Relaxed surfaces of ZnNi2Mg2 (I4/mmm)

Miller indices refer to the conventional cell with roughly a = 3.0 Å, c = 16.0 Å. A slab's termination, or an adsorbate's site, needn't be the most stable one. Unless it was free, the lattice is the bulk crystal's, which may come from another functional.

A (001) slab (2 Mg, 2 Ni and 1 Zn atoms), relaxed in RPBE:
5
Lattice="3.0785 0 0 0 3.0785 0 0 0 20.0755" pbc="T T F"
Mg 0 0 7.183
Ni 1.539 1.539 8.698
Zn 0 0 10.038
Ni 1.539 1.539 11.377
Mg 0 0 12.892

A (001) slab with H added as an adsorbate (1 H, 8 Mg, 8 Ni and 4 Zn atoms), relaxed in RPBE with the first 12 atoms held:
21
Lattice="6.1569 0 0 0 6.1569 0 0 0 20.0755" pbc="T T F"
Mg 0 0 5.933
Mg 3.078 0 5.933
Mg 0 3.078 5.933
Mg 3.078 3.078 5.933
Ni 1.539 1.539 7.448
Ni 4.618 1.539 7.448
Ni 1.539 4.618 7.448
Ni 4.618 4.618 7.448
Zn 0 0 8.788
Zn 3.078 0 8.788
Zn 0 3.078 8.788
Zn 3.078 3.078 8.788
Ni 4.618 1.539 10.116
Ni 1.538 4.618 10.117
Ni 4.618 4.618 10.101
Ni 1.537 1.539 10.212
Mg 3.109 3.11 11.626
Mg 6.126 3.11 11.63
Mg 3.109 6.126 11.626
Mg 6.126 6.126 11.63
H 1.536 1.539 11.831

A (001) slab with H added as an adsorbate (1 H, 8 Mg, 8 Ni and 4 Zn atoms), relaxed in RPBE with the first 12 atoms held:
21
Lattice="6.1569 0 0 0 6.1569 0 0 0 20.0755" pbc="T T F"
Mg 0 0 5.933
Mg 3.078 0 5.933
Mg 0 3.078 5.933
Mg 3.078 3.078 5.933
Ni 1.539 1.539 7.448
Ni 4.618 1.539 7.448
Ni 1.539 4.618 7.448
Ni 4.618 4.618 7.448
Zn 0 0 8.788
Zn 3.078 0 8.788
Zn 0 3.078 8.788
Zn 3.078 3.078 8.788
Ni 1.539 1.56 10.066
Ni 1.539 4.597 10.066
Ni 4.618 1.454 10.186
Ni 4.618 4.703 10.186
Mg 3.091 3.078 11.585
Mg 6.144 3.078 11.585
Mg 0.102 0 11.801
Mg 2.977 0 11.801
H 1.539 0 13.146

A (001) slab with CO added as an adsorbate (1 C, 8 Mg, 8 Ni, 1 O and 4 Zn atoms), relaxed in RPBE with the first 12 atoms held:
22
Lattice="6.1569 0 0 0 6.1569 0 0 0 20.0755" pbc="T T F"
Mg 0 0 5.933
Mg 3.078 0 5.933
Mg 0 3.078 5.933
Mg 3.078 3.078 5.933
Ni 1.539 1.539 7.448
Ni 4.618 1.539 7.448
Ni 1.539 4.618 7.448
Ni 4.618 4.618 7.448
Zn 0 0 8.788
Zn 3.078 0 8.788
Zn 0 3.078 8.788
Zn 3.078 3.078 8.788
Ni 4.629 1.55 10.116
Ni 1.527 1.551 10.116
Ni 1.528 4.607 10.116
Ni 4.628 4.607 10.116
Mg 0 0.001 11.635
Mg 3.078 0 11.616
Mg 3.078 3.079 11.635
Mg 0 3.079 11.708
C 6.151 3.072 13.956
O 6.147 3.07 15.112

A (001) slab with CO added as an adsorbate (1 C, 8 Mg, 8 Ni, 1 O and 4 Zn atoms), relaxed in RPBE with the first 12 atoms held:
22
Lattice="6.1569 0 0 0 6.1569 0 0 0 20.0755" pbc="T T F"
Mg 0 0 5.933
Mg 3.078 0 5.933
Mg 0 3.078 5.933
Mg 3.078 3.078 5.933
Ni 1.539 1.539 7.448
Ni 4.618 1.539 7.448
Ni 1.539 4.618 7.448
Ni 4.618 4.618 7.448
Zn 0 0 8.788
Zn 3.078 0 8.788
Zn 0 3.078 8.788
Zn 3.078 3.078 8.788
Ni 1.539 4.603 10.034
Ni 4.618 1.553 10.12
Ni 1.539 1.596 10.221
Ni 4.618 4.608 10.152
Mg 3.09 3.151 11.716
Mg 6.146 3.151 11.716
Mg 3.084 6.1 11.665
Mg 6.152 6.1 11.665
C 1.539 1.471 12.138
O 1.539 2.471 13.022
